Relaxed point defects in LuLaSe3 (Pnma)

Each is one defect in a periodic cell, named by the atoms that it adds and removes. Nearby atoms may have rearranged, and its site needn't be the most stable one. Unless it was free, the lattice is the bulk crystal's, which may come from another functional.

One Se vacancy (La12Lu12Se35, charge +2), relaxed in r2SCAN+rVV10:
59
Lattice="0 0 10.8336 11.2494 0 0 0 12.4508 0" pbc="T T T"
La 9.062 5.203 0.003
La 9.06 9.325 0.003
Se 6.915 3.102 0.586
Se 6.879 7.263 0.6
Se 6.915 11.421 0.587
Se 10.849 3.034 1.489
Se 10.79 7.265 1.483
Se 10.855 11.495 1.493
Lu 5.546 5.177 2.018
Lu 5.545 9.35 2.016
Lu 5.811 1.039 2.09
Se 2.602 5.153 2.201
Se 2.601 9.37 2.204
Se 8.255 1.041 3.227
Se 8.22 5.154 3.187
Se 8.221 9.378 3.185
Lu 11.172 5.17 3.366
Lu 11.173 9.36 3.367
Lu 10.962 1.042 3.504
Se 5.055 3.026 3.883
Se 5.151 7.264 3.919
Se 5.049 11.503 3.878
Se 1.278 3 4.74
Se 1.279 11.533 4.737
Se 1.246 7.265 4.775
La 3.408 5.199 5.402
La 7.847 7.264 5.398
La 3.407 9.33 5.4
La 7.782 11.386 5.45
La 7.786 3.139 5.452
La 3.448 1.038 5.601
Se 10.045 5.168 5.969
Se 10.045 9.356 5.968
Se 9.914 1.034 6.078
Se 6.084 5.18 6.893
Se 6.084 9.349 6.893
Se 6.088 1.038 7.035
Lu 0.07 3.106 7.386
Lu 0.1 7.265 7.388
Lu 0.069 11.417 7.388
Se 3.017 7.264 7.629
Se 3.024 3.149 7.685
Se 3.025 11.375 7.685
Se 8.649 3.162 8.587
Se 8.65 7.269 8.583
Se 8.647 11.371 8.585
Lu 5.743 7.263 8.804
Lu 5.713 3.137 8.861
Lu 5.715 11.388 8.863
Se 0.507 1.038 9.294
Se 0.458 5.206 9.311
Se 0.457 9.321 9.315
Se 4.412 5.212 10.246
Se 4.411 9.319 10.246
Se 4.215 1.041 10.579
La 2.162 3.228 10.705
La 2.163 11.299 10.703
La 9.097 1.031 10.75
La 2.217 7.264 10.828

One La vacancy (La11Lu12Se36, charge -3), relaxed in r2SCAN+rVV10:
59
Lattice="0 0 10.8336 11.2494 0 0 0 12.4508 0" pbc="T T T"
La 9.018 1.037 0.021
La 9.027 5.173 0.01
La 9.026 9.351 0.009
Se 6.839 3.097 0.576
Se 6.877 7.26 0.608
Se 6.836 11.422 0.572
Se 10.774 3.121 1.465
Se 10.778 7.266 1.464
Se 10.775 11.411 1.466
Lu 5.532 9.346 2.05
Se 2.553 1.033 2.101
Lu 5.448 1.039 2.134
Lu 5.532 5.182 2.05
Se 2.593 5.204 2.188
Se 2.593 9.313 2.186
Se 8.229 1.037 3.2
Se 8.246 5.197 3.194
Se 8.245 9.337 3.194
Lu 0.041 1.043 3.43
Lu 11.162 5.196 3.413
Lu 11.162 9.35 3.413
Se 5.162 3.153 3.914
Se 5.161 11.372 3.912
Se 5.142 7.262 3.953
Se 1.232 3.163 4.775
Se 1.26 7.269 4.823
Se 1.236 11.375 4.778
La 7.818 3.086 5.423
La 3.416 5.079 5.426
La 7.834 7.263 5.423
La 3.417 9.446 5.426
La 7.818 11.437 5.425
Se 10.05 1.034 6.004
Se 9.999 5.201 6.026
Se 9.999 9.318 6.026
Se 6.101 1.037 6.876
Se 6.104 5.184 6.896
Se 6.103 9.337 6.897
Lu 0.18 3.096 7.39
Lu 0.105 7.258 7.428
Lu 0.172 11.425 7.393
Se 3.031 7.258 7.635
Se 2.979 3.165 7.726
Se 2.978 11.353 7.727
Se 8.675 3.125 8.611
Se 8.626 7.267 8.614
Se 8.678 11.41 8.611
Lu 5.688 3.071 8.762
Lu 5.723 7.257 8.817
Lu 5.677 11.452 8.757
Se 0.445 1.035 9.346
Se 0.44 5.211 9.35
Se 0.441 9.309 9.35
Se 4.404 1.039 10.244
Se 4.421 5.203 10.252
Se 4.419 9.316 10.251
La 2.214 3.116 10.775
La 2.219 7.26 10.806
La 2.215 11.406 10.777

One Lu vacancy (La12Lu11Se36, charge -3), relaxed in r2SCAN+rVV10:
59
Lattice="0 0 10.8336 11.2494 0 0 0 12.4508 0" pbc="T T T"
La 2.195 3.095 0.017
La 9.069 5.168 0.009
La 9.067 9.359 0.008
La 2.193 11.429 0.013
La 9.13 1.038 0.215
Se 6.848 3.124 0.595
Se 6.857 7.261 0.589
Se 6.849 11.401 0.597
Se 10.782 3.199 1.459
Se 10.791 7.267 1.48
Se 10.78 11.33 1.457
Lu 5.495 1.04 2.02
Lu 5.523 5.179 2.029
Lu 5.524 9.351 2.03
Se 2.702 1.031 2.209
Se 2.62 5.214 2.202
Se 2.621 9.302 2.201
Se 8.057 1.041 3.193
Se 8.21 5.203 3.196
Se 8.213 9.327 3.193
Lu 11.162 5.14 3.386
Lu 11.164 9.395 3.39
Se 5.152 7.264 3.94
Se 5.14 3.149 3.959
Se 5.143 11.378 3.958
Se 1.26 3.208 4.822
Se 1.229 7.267 4.813
Se 1.258 11.328 4.823
La 3.293 1.039 5.31
La 7.88 3.054 5.386
La 3.396 5.175 5.43
La 7.836 7.265 5.422
La 3.396 9.358 5.428
La 7.884 11.472 5.381
Se 10.043 1.037 6.036
Se 9.986 5.184 6.012
Se 9.988 9.339 6.015
Se 6.062 1.037 6.847
Se 6.116 5.18 6.902
Se 6.114 9.349 6.902
Lu 0.093 3.086 7.39
Lu 0.087 7.258 7.411
Lu 0.096 11.439 7.388
Se 3.034 3.08 7.653
Se 3.036 7.265 7.65
Se 3.035 11.443 7.653
Se 8.65 7.267 8.602
Se 8.651 3.09 8.651
Se 8.649 11.449 8.651
Lu 5.746 3.087 8.798
Lu 5.731 7.263 8.802
Lu 5.748 11.437 8.8
Se 0.489 5.202 9.297
Se 0.489 9.321 9.295
Se 0.48 1.038 9.373
Se 4.419 1.04 10.203
Se 4.397 5.184 10.226
Se 4.398 9.347 10.227
La 2.21 7.263 10.797

One Lu vacancy (La12Lu11Se36, charge -2, atomic moments summing to 0.7 μB), relaxed in r2SCAN+rVV10:
59
Lattice="0 0 10.8336 11.2494 0 0 0 12.4508 0" pbc="T T T"
La 2.197 3.1 0.014
La 9.071 5.179 0.004
La 9.076 9.351 0.006
La 2.199 11.425 0.01
La 9.155 1.037 0.219
Se 6.877 3.119 0.6
Se 6.859 7.263 0.588
Se 6.879 11.41 0.602
Se 10.787 3.203 1.451
Se 10.796 7.268 1.477
Se 10.792 11.326 1.452
Lu 5.504 1.041 2.023
Lu 5.525 5.189 2.026
Lu 5.528 9.344 2.024
Se 2.717 1.029 2.202
Se 2.621 5.206 2.211
Se 2.626 9.308 2.206
Se 8.116 1.038 3.228
Se 8.21 5.203 3.191
Se 8.214 9.323 3.189
Lu 11.161 5.14 3.382
Lu 11.166 9.387 3.387
Se 5.136 3.138 3.941
Se 5.142 7.266 3.941
Se 5.138 11.392 3.942
Se 1.218 3.166 4.823
Se 1.222 7.263 4.814
Se 1.221 11.36 4.824
La 3.297 1.041 5.321
La 7.845 3.095 5.382
La 3.383 5.165 5.424
La 7.825 7.263 5.417
La 3.387 9.362 5.421
La 7.849 11.428 5.379
Se 9.983 5.184 6.011
Se 9.983 9.338 6.013
Se 9.983 1.036 6.118
Se 6.064 1.037 6.841
Se 6.101 5.182 6.902
Se 6.102 9.349 6.902
Lu 0.12 3.129 7.405
Lu 0.084 7.259 7.413
Lu 0.128 11.391 7.405
Se 3.037 3.092 7.648
Se 3.038 7.266 7.642
Se 3.038 11.441 7.647
Se 8.653 3.055 8.636
Se 8.642 7.272 8.594
Se 8.653 11.489 8.632
Lu 5.742 3.085 8.8
Lu 5.725 7.264 8.807
Lu 5.746 11.443 8.801
Se 0.484 1.038 9.341
Se 0.49 5.21 9.305
Se 0.491 9.313 9.306
Se 4.416 1.04 10.196
Se 4.401 5.179 10.228
Se 4.405 9.355 10.225
La 2.22 7.262 10.803

One interstitial Se atom (La12Lu12Se37, charge -2), relaxed in r2SCAN+rVV10:
61
Lattice="0 0 10.8336 11.2494 0 0 0 12.4508 0" pbc="T T T"
La 2.205 7.275 0.01
La 2.211 11.382 0.014
Se 7.227 3.108 0.646
Se 6.937 7.31 0.593
Se 6.931 11.362 0.588
Se 4.424 3.118 1.029
Se 10.699 3.11 1.544
Se 10.741 7.295 1.479
Se 10.742 11.38 1.482
Lu 5.625 1.004 2.022
Lu 5.638 5.22 2.023
Lu 5.552 9.338 2.01
Se 2.603 9.327 2.239
Se 2.436 0.874 2.273
Se 2.43 5.325 2.271
Se 8.227 1.022 3.247
Se 8.231 5.205 3.243
Se 8.215 9.337 3.228
Lu 11.137 1.012 3.395
Lu 11.137 5.209 3.394
Lu 11.12 9.335 3.399
Se 5.143 7.259 3.912
Se 5.142 11.414 3.915
Se 5.192 3.108 4.111
Se 1.233 3.114 4.832
Se 1.195 7.294 4.821
Se 1.191 11.382 4.831
La 3.409 1.033 5.407
La 3.415 5.184 5.403
La 7.82 7.242 5.444
La 3.377 9.334 5.36
La 7.818 11.428 5.442
La 7.81 3.114 5.541
Se 10.023 1.018 6.024
Se 10.027 5.193 6.026
Se 9.98 9.329 6.011
Se 6.075 9.335 6.821
Se 6.075 1.036 6.981
Se 6.075 5.188 6.983
Lu 0.083 3.102 7.42
Lu 0.108 7.293 7.416
Lu 0.1 11.373 7.422
Se 3.001 7.312 7.576
Se 3.002 11.356 7.577
Se 2.996 3.106 7.708
Se 8.668 3.113 8.578
Se 8.658 7.299 8.568
Se 8.655 11.377 8.571
Lu 5.778 7.343 8.776
Lu 5.768 11.335 8.775
Lu 5.562 3.111 9.122
Se 0.467 0.977 9.306
Se 0.461 5.233 9.302
Se 0.471 9.332 9.34
Se 4.414 0.699 10.189
Se 4.424 5.529 10.19
Se 4.394 9.335 10.244
La 9.082 1.007 10.791
La 1.958 3.106 10.819
La 9.079 5.21 10.786
La 9.057 9.336 10.832

One interstitial Se atom (La12Lu12Se37, charge -1, atomic moments summing to 0.7 μB), loosely relaxed in r2SCAN+rVV10:
61
Lattice="0 0 10.8336 11.2494 0 0 0 12.4508 0" pbc="T T T"
La 2.21 7.262 0.001
Se 7.058 3.108 0.554
Se 6.903 7.301 0.586
Se 6.897 11.372 0.585
Se 4.299 3.118 1.442
Se 10.731 3.109 1.489
Se 10.739 7.285 1.462
Se 10.741 11.389 1.461
Lu 5.535 9.339 2.018
Lu 5.642 0.961 2.078
Lu 5.657 5.266 2.071
Se 2.603 9.329 2.228
Se 2.454 0.83 2.271
Se 2.45 5.372 2.273
Se 8.24 1.034 3.216
Se 8.244 5.19 3.215
Se 8.22 9.338 3.212
Lu 11.138 1.011 3.379
Lu 11.137 5.21 3.38
Lu 11.131 9.336 3.386
Se 5.154 7.277 3.941
Se 5.155 11.393 3.945
Se 5.223 3.109 4.235
Se 1.234 3.111 4.793
Se 1.204 7.293 4.823
Se 1.203 11.382 4.827
La 3.405 1.023 5.421
La 3.404 5.195 5.415
La 7.832 7.255 5.443
La 3.385 9.334 5.384
La 7.831 11.412 5.441
La 7.862 3.11 5.503
Se 10.029 1.008 6.01
Se 10.032 5.2 6.012
Se 9.99 9.33 6.009
Se 6.079 9.335 6.865
Se 6.094 1.021 6.953
Se 6.091 5.198 6.953
Lu 0.088 3.102 7.393
Lu 0.101 7.29 7.422
Lu 0.098 11.376 7.424
Se 3.006 7.298 7.605
Se 3.005 11.371 7.606
Se 3.001 3.109 7.669
Se 8.671 3.113 8.557
Se 8.646 7.285 8.578
Se 8.645 11.392 8.578
Lu 5.733 7.302 8.796
Lu 5.73 11.368 8.797
Lu 5.672 3.106 8.887
Se 0.455 0.992 9.296
Se 0.454 5.221 9.294
Se 0.474 9.332 9.341
Se 4.413 0.876 10.204
Se 4.414 5.351 10.203
Se 4.386 9.335 10.244
La 2.042 3.11 10.736
La 9.059 1.021 10.788
La 9.062 5.197 10.786
La 9.047 9.338 10.819
La 2.213 11.405 10.832

One interstitial La atom (La13Lu12Se36, charge +3), loosely relaxed in r2SCAN+rVV10:
61
Lattice="0 0 10.8336 11.2494 0 0 0 12.4508 0" pbc="T T T"
Se 6.987 3.105 0.609
Se 6.888 7.272 0.558
Se 6.889 11.394 0.554
Se 11.109 3.106 1.384
Se 10.792 7.262 1.448
Se 10.789 11.408 1.451
La 2.915 3.106 2.049
Lu 5.537 9.334 2.028
Lu 5.795 0.89 2.077
Lu 5.796 5.326 2.079
Se 2.612 9.331 2.23
Se 2.662 0.407 2.509
Se 2.656 5.799 2.511
Se 8.32 1.064 3.161
Se 8.319 5.156 3.162
Se 8.256 9.338 3.16
Lu 11.152 0.934 3.398
Lu 11.155 5.284 3.397
Lu 11.146 9.335 3.391
Se 5.152 3.11 3.874
Se 5.253 7.31 3.983
Se 5.249 11.357 3.985
Se 1.302 3.109 4.663
Se 1.194 7.348 4.928
Se 1.191 11.327 4.929
La 7.823 3.105 5.421
La 7.854 7.282 5.44
La 7.85 11.387 5.438
La 3.446 0.877 5.45
La 3.449 5.341 5.453
La 3.433 9.334 5.475
Se 9.999 1.017 5.965
Se 10.002 5.193 5.964
Se 9.94 9.333 6.009
Se 6.103 1.047 6.939
Se 6.11 5.173 6.941
Se 6.112 9.333 6.943
Lu 11.17 3.104 7.23
Se 3.153 3.108 7.383
Lu 0.023 7.335 7.435
Lu 0.022 11.337 7.437
Se 3.058 7.244 7.715
Se 3.063 11.422 7.711
Se 8.669 3.115 8.56
Se 8.634 7.254 8.596
Se 8.634 11.423 8.595
Lu 5.715 7.273 8.811
Lu 5.717 11.389 8.805
Lu 5.833 3.104 8.86
Se 0.419 0.963 9.192
Se 0.412 5.255 9.187
Se 0.477 9.334 9.335
La 2.094 3.115 9.898
Se 4.412 9.337 10.257
Se 4.32 1.19 10.449
Se 4.325 5.032 10.451
La 9.107 1.03 10.795
La 9.107 5.19 10.798
La 2.21 7.31 10.815
La 9.06 9.331 10.814
La 2.211 11.36 10.809

One interstitial Lu atom (La12Lu13Se36, charge +3), loosely relaxed in r2SCAN+rVV10:
61
Lattice="0 0 10.8336 11.2494 0 0 0 12.4508 0" pbc="T T T"
La 9.046 9.337 0.026
Se 6.763 3.11 0.386
Se 6.848 7.259 0.57
Se 6.848 11.415 0.57
Se 10.634 3.114 1.534
Se 10.792 7.263 1.459
Se 10.79 11.422 1.456
Lu 5.373 0.9 1.957
Lu 5.369 5.329 1.956
Lu 5.532 9.34 2.027
Se 2.598 1.057 2.229
Se 2.596 5.162 2.228
Se 2.615 9.335 2.228
Lu 8.09 3.117 2.524
Se 8.273 0.7 3.236
Se 8.276 5.532 3.238
Se 8.227 9.341 3.213
Lu 11.243 0.969 3.423
Lu 11.238 5.264 3.423
Lu 11.17 9.345 3.371
Se 5.44 3.114 3.811
Se 5.172 7.271 3.943
Se 5.17 11.407 3.944
Se 1.292 3.118 4.772
Se 1.274 7.279 4.8
Se 1.275 11.406 4.803
La 3.451 1.017 5.393
La 3.449 5.215 5.391
La 3.418 9.34 5.399
La 7.842 7.353 5.531
La 7.842 11.326 5.53
La 7.907 3.112 5.824
Se 10.056 1.023 6.014
Se 10.056 5.195 6.016
Se 10.08 9.335 5.998
Se 6.099 1.027 6.929
Se 6.102 5.2 6.93
Se 6.058 9.34 6.928
Lu 0.164 3.109 7.404
Lu 0.15 7.277 7.419
Lu 0.151 11.394 7.422
Se 3.006 3.112 7.595
Se 3.028 7.255 7.624
Se 3.03 11.421 7.626
Se 8.743 3.119 8.631
Se 8.658 7.342 8.564
Se 8.661 11.341 8.564
Lu 5.513 3.112 8.706
Lu 5.669 7.285 8.825
Lu 5.671 11.39 8.825
Se 0.515 1.045 9.33
Se 0.515 5.18 9.33
Se 0.473 9.337 9.344
Se 4.324 1.039 10.199
Se 4.323 5.19 10.199
Se 4.373 9.34 10.242
La 9.092 0.901 10.637
La 9.094 5.328 10.64
La 2.182 3.113 10.815
La 2.189 7.296 10.815
La 2.19 11.382 10.816

Se in place of one La atom (La11Lu12Se37, charge +1), relaxed in r2SCAN+rVV10:
60
Lattice="0 0 10.8336 11.2494 0 0 0 12.4508 0" pbc="T T T"
La 9.07 1.033 0.054
La 2.198 3.058 0.052
La 2.197 11.451 0.053
Se 6.805 7.254 0.528
Se 6.916 3.124 0.639
Se 6.917 11.389 0.635
Se 10.799 7.259 1.429
Se 10.784 3.101 1.492
Se 10.782 11.41 1.495
Lu 5.525 5.176 1.994
Lu 5.535 9.349 1.998
Lu 5.497 1.032 2.113
Se 2.575 1.025 2.196
Se 2.598 5.199 2.184
Se 2.6 9.307 2.187
Se 8.238 5.244 3.134
Se 8.235 9.275 3.128
Se 8.215 1.031 3.15
Lu 0.048 1.034 3.45
Lu 11.155 5.171 3.396
Lu 11.159 9.342 3.399
Se 5.125 3.113 3.914
Se 5.148 7.262 3.896
Se 5.126 11.396 3.919
Se 1.225 7.256 4.789
Se 1.24 3.141 4.872
Se 1.244 11.381 4.879
La 7.801 3.16 5.273
La 3.431 5.156 5.302
La 3.422 9.356 5.31
La 7.802 11.347 5.281
La 7.813 7.256 5.403
Se 9.916 1.027 5.957
Se 9.958 5.193 5.994
Se 9.96 9.31 5.994
Se 3.655 1.029 6.305
Se 6.06 1.033 6.922
Se 6.1 5.164 6.88
Se 6.092 9.34 6.884
Lu 11.196 3.082 7.376
Lu 0.086 7.247 7.391
Lu 11.194 11.424 7.378
Se 3.023 7.25 7.584
Se 3.179 2.998 7.661
Se 3.191 11.506 7.668
Se 8.608 3.054 8.569
Se 8.663 7.259 8.597
Se 8.604 11.469 8.565
Lu 5.702 7.249 8.744
Lu 5.83 3.151 8.916
Lu 5.831 11.36 8.91
Se 0.503 1.027 9.261
Se 0.526 5.111 9.257
Se 0.517 9.395 9.252
Se 4.35 5.135 10.156
Se 4.35 9.374 10.152
Se 4.465 1.033 10.274
La 9.067 5.19 10.822
La 2.201 7.259 10.776
La 9.066 9.32 10.822

Se in place of one La atom (La11Lu12Se37, charge -1), loosely relaxed in r2SCAN+rVV10:
60
Lattice="0 0 10.8336 11.2494 0 0 0 12.4508 0" pbc="T T T"
La 2.218 3.091 0.036
La 2.216 11.436 0.036
La 9.05 1.036 0.062
Se 6.823 7.258 0.532
Se 6.905 3.115 0.601
Se 6.905 11.406 0.602
Se 10.807 7.264 1.416
Se 10.783 3.136 1.493
Se 10.784 11.389 1.494
Lu 5.54 5.177 1.981
Lu 5.545 9.344 1.983
Lu 5.487 1.04 2.135
Se 2.563 1.031 2.179
Se 2.614 5.236 2.173
Se 2.619 9.284 2.173
Se 8.222 1.038 3.17
Se 8.246 5.227 3.159
Se 8.245 9.3 3.158
Lu 0.006 1.04 3.388
Lu 11.13 5.22 3.389
Lu 11.131 9.303 3.386
Se 5.148 3.16 3.877
Se 5.161 7.261 3.917
Se 5.15 11.359 3.874
Se 1.24 3.186 4.785
Se 1.241 7.264 4.805
Se 1.238 11.342 4.79
La 3.441 5.13 5.314
La 3.441 9.392 5.316
La 7.796 3.099 5.377
La 7.839 7.26 5.413
La 7.798 11.417 5.371
Se 9.992 1.033 5.959
Se 9.993 5.174 6.011
Se 9.995 9.34 6.01
Se 2.541 1.028 6.429
Se 6.112 1.035 6.892
Se 6.097 5.165 6.88
Se 6.096 9.36 6.881
Lu 0.112 3.021 7.391
Lu 0.088 7.255 7.412
Lu 0.103 11.498 7.397
Se 3.041 7.259 7.578
Se 3.058 3.036 7.735
Se 3.068 11.484 7.735
Se 8.709 3.106 8.613
Se 8.648 7.266 8.589
Se 8.707 11.427 8.612
Lu 5.87 3.049 8.811
Lu 5.716 7.26 8.757
Lu 5.872 11.474 8.814
Se 0.501 5.169 9.304
Se 0.496 9.355 9.302
Se 0.46 1.036 9.409
Se 4.394 5.122 10.134
Se 4.394 9.404 10.132
Se 4.461 1.039 10.282
La 9.059 5.189 10.818
La 2.237 7.264 10.754
La 9.056 9.333 10.819

Se in place of one La atom (La11Lu12Se37, charge -3), relaxed in r2SCAN+rVV10:
60
Lattice="0 0 10.8336 11.2494 0 0 0 12.4508 0" pbc="T T T"
La 8.983 1.047 0.046
La 9.01 5.177 0.031
La 9.024 9.353 0.015
Se 6.789 11.406 0.54
Se 6.803 3.07 0.631
Se 6.878 7.248 0.596
Se 10.736 3.157 1.466
Se 10.776 7.284 1.481
Se 10.731 11.41 1.476
Lu 5.474 9.208 1.896
Se 2.392 1.109 2.005
Lu 5.523 5.164 2.053
Lu 5.308 0.988 2.239
Se 2.585 5.233 2.182
Se 2.647 9.421 2.226
Se 8.243 5.219 3.21
Se 8.229 9.346 3.223
Se 8.235 1.046 3.252
Lu 11.185 1.104 3.43
Lu 11.159 5.199 3.425
Lu 11.099 9.326 3.427
Se 5.16 3.202 3.926
Se 5.124 7.262 3.936
Se 5.773 11.065 3.885
Se 3.969 12.384 4.547
Se 1.248 3.177 4.767
Se 1.271 7.291 4.794
Se 0.957 11.393 4.809
La 3.419 9.555 5.346
La 7.807 3.11 5.449
La 3.412 5.11 5.416
La 7.811 7.267 5.447
La 8.092 11.469 5.621
Se 10.002 5.216 6.037
Se 10.084 1.166 6.079
Se 10.016 9.229 6.076
Se 6.09 5.198 6.912
Se 6.111 9.377 6.924
Se 6.205 1.036 6.972
Lu 0.214 3.159 7.408
Lu 0.145 7.254 7.42
Lu 0.185 11.45 7.472
Se 3.027 7.297 7.599
Se 3.004 3.154 7.711
Se 2.932 11.401 7.76
Se 8.614 7.26 8.629
Se 8.742 11.408 8.649
Se 8.66 3.18 8.659
Lu 5.696 3.083 8.811
Lu 5.717 7.273 8.811
Lu 5.613 11.467 8.758
Se 0.419 1.087 9.357
Se 0.426 5.251 9.364
Se 0.431 9.304 9.361
Se 4.413 5.232 10.25
Se 4.346 9.307 10.189
Se 4.372 1.05 10.284
La 2.191 3.164 10.745
La 2.2 7.277 10.807
La 2.16 11.442 10.776

Se in place of one La atom (La11Lu12Se37, charge -2, atomic moments summing to 0.7 μB), loosely relaxed in r2SCAN+rVV10:
60
Lattice="0 0 10.8336 11.2494 0 0 0 12.4508 0" pbc="T T T"
La 8.998 1.044 0.037
La 9.024 5.175 0.014
La 9.02 9.356 0.007
Se 6.822 3.098 0.61
Se 6.877 7.256 0.587
Se 6.808 11.401 0.551
Se 10.763 3.132 1.475
Se 10.76 7.291 1.486
Se 10.741 11.408 1.484
Lu 5.456 9.214 1.897
Lu 5.525 5.197 2.047
Se 2.511 1.033 2.097
Lu 5.43 1.076 2.184
Se 2.582 5.224 2.183
Se 2.631 9.393 2.234
Se 8.239 1.057 3.235
Se 8.253 5.227 3.195
Se 8.155 9.39 3.225
Lu 11.22 1.08 3.431
Lu 11.167 5.195 3.426
Lu 11.108 9.327 3.42
Se 5.624 11.193 3.837
Se 5.183 3.231 3.91
Se 5.12 7.279 3.938
Se 3.969 0.092 4.807
Se 1.253 3.158 4.769
Se 1.263 7.291 4.807
Se 1.045 11.369 4.813
La 7.823 3.126 5.428
La 3.412 5.108 5.417
La 7.811 7.267 5.432
La 3.416 9.502 5.404
La 8.034 11.459 5.577
Se 10.006 5.205 6.036
Se 10.075 1.116 6.051
Se 10.006 9.261 6.056
Se 6.118 1.014 6.881
Se 6.094 5.199 6.908
Se 6.106 9.375 6.905
Lu 0.207 3.126 7.401
Lu 0.12 7.25 7.425
Lu 0.183 11.445 7.463
Se 3.023 7.285 7.607
Se 2.997 3.138 7.714
Se 2.936 11.387 7.784
Se 8.622 3.133 8.622
Se 8.617 7.264 8.618
Se 8.688 11.427 8.624
Lu 5.663 3.096 8.795
Lu 5.715 7.264 8.804
Lu 5.644 11.443 8.78
Se 0.431 1.067 9.368
Se 0.436 5.218 9.357
Se 0.421 9.314 9.356
Se 4.402 5.224 10.247
Se 4.345 9.304 10.189
Se 4.397 1.047 10.279
La 2.208 3.131 10.775
La 2.183 7.268 10.807
La 2.177 11.424 10.795

Se in place of one Lu atom (La12Lu11Se37, charge +1), loosely relaxed in r2SCAN+rVV10:
60
Lattice="0 0 10.8336 11.2494 0 0 0 12.4508 0" pbc="T T T"
La 9.04 5.194 0.002
La 2.212 7.256 0.005
La 9.037 9.318 0
La 9.068 1.036 0.086
Se 6.861 3.112 0.583
Se 6.856 7.254 0.58
Se 6.867 11.399 0.588
Se 10.797 3.132 1.487
Se 10.789 7.259 1.488
Se 10.812 11.395 1.525
Lu 5.538 5.178 2.008
Lu 5.54 9.337 2.006
Se 2.482 1.024 2.112
Lu 5.699 1.032 2.102
Se 2.606 5.16 2.242
Se 2.603 9.35 2.246
Se 8.168 1.037 3.185
Se 8.225 5.194 3.189
Se 8.224 9.322 3.182
Se 0.355 0.986 3.384
Lu 11.155 5.171 3.358
Lu 11.158 9.312 3.363
Se 5.122 3.1 3.921
Se 5.185 7.254 3.928
Se 5.121 11.417 3.917
Se 1.243 2.914 4.827
Se 1.253 7.257 4.799
Se 1.277 11.615 4.885
La 7.846 3.091 5.377
La 3.449 5.213 5.398
La 7.871 7.259 5.418
La 3.464 9.302 5.385
La 7.839 11.421 5.37
La 3.518 1.045 5.507
Se 9.965 1.024 6.023
Se 10.078 5.15 5.987
Se 10.073 9.368 5.98
Se 6.114 5.176 6.89
Se 6.116 9.343 6.893
Se 6.119 1.033 6.979
Lu 0.112 7.256 7.416
Lu 11.247 3.05 7.466
Lu 11.232 11.455 7.483
Se 2.976 3.155 7.611
Se 3.03 7.263 7.63
Se 2.967 11.35 7.595
Se 8.636 3.114 8.628
Se 8.65 7.264 8.582
Se 8.628 11.408 8.637
Lu 5.717 3.129 8.823
Lu 5.722 7.255 8.796
Lu 5.728 11.389 8.827
Se 0.452 5.204 9.338
Se 0.453 9.314 9.349
Se 0.466 1.03 9.366
Se 4.384 5.196 10.233
Se 4.385 9.328 10.23
Se 4.312 1.032 10.356
La 2.165 3.168 10.775
La 2.171 11.349 10.773

Se in place of one Lu atom (La12Lu11Se37, charge -1), loosely relaxed in r2SCAN+rVV10:
60
Lattice="0 0 10.8336 11.2494 0 0 0 12.4508 0" pbc="T T T"
La 2.194 3.122 0.034
La 9.023 9.327 0.001
La 2.262 11.448 0.002
La 9.13 1.08 0.075
Se 6.864 3.107 0.569
Se 6.853 7.268 0.585
Se 6.868 11.439 0.598
Se 10.772 3.197 1.428
Se 10.802 11.331 1.396
Se 10.792 7.283 1.489
Lu 5.44 1.037 1.949
Lu 5.549 5.194 2.013
Lu 5.523 9.361 2.018
Se 2.698 1.034 2.208
Se 2.635 5.214 2.222
Se 2.619 9.351 2.223
Se 8.145 1.189 3.189
Se 8.223 5.214 3.195
Se 8.21 9.326 3.173
Lu 11.17 5.142 3.374
Lu 11.108 9.387 3.412
Se 10.401 0.125 3.804
Se 5.193 3.126 3.917
Se 5.166 7.269 3.928
Se 5.16 11.416 3.933
Se 1.255 3.182 4.815
Se 1.235 7.296 4.8
Se 1.26 11.417 4.894
La 3.368 1.092 5.334
La 3.398 5.194 5.394
La 7.848 7.277 5.417
La 3.442 9.335 5.396
La 7.856 11.425 5.37
La 7.851 3.167 5.45
Se 10.021 5.219 6.01
Se 10.006 9.35 6.032
Se 9.966 1.049 6.132
Se 6.09 1.051 6.854
Se 6.101 5.208 6.899
Se 6.119 9.351 6.894
Lu 0.198 3.19 7.398
Lu 0.115 7.285 7.419
Lu 0.12 11.389 7.491
Se 3.06 3.124 7.647
Se 3.042 7.282 7.634
Se 3.045 11.421 7.607
Se 8.706 3.079 8.583
Se 8.655 7.269 8.595
Se 8.665 11.431 8.638
Lu 5.727 3.108 8.788
Lu 5.724 7.272 8.805
Lu 5.761 11.441 8.787
Se 0.508 1.055 9.33
Se 0.509 5.236 9.311
Se 0.489 9.345 9.366
Se 4.399 1.047 10.158
Se 4.403 5.192 10.229
Se 4.407 9.365 10.22
La 9.083 5.19 10.828
La 2.229 7.275 10.831
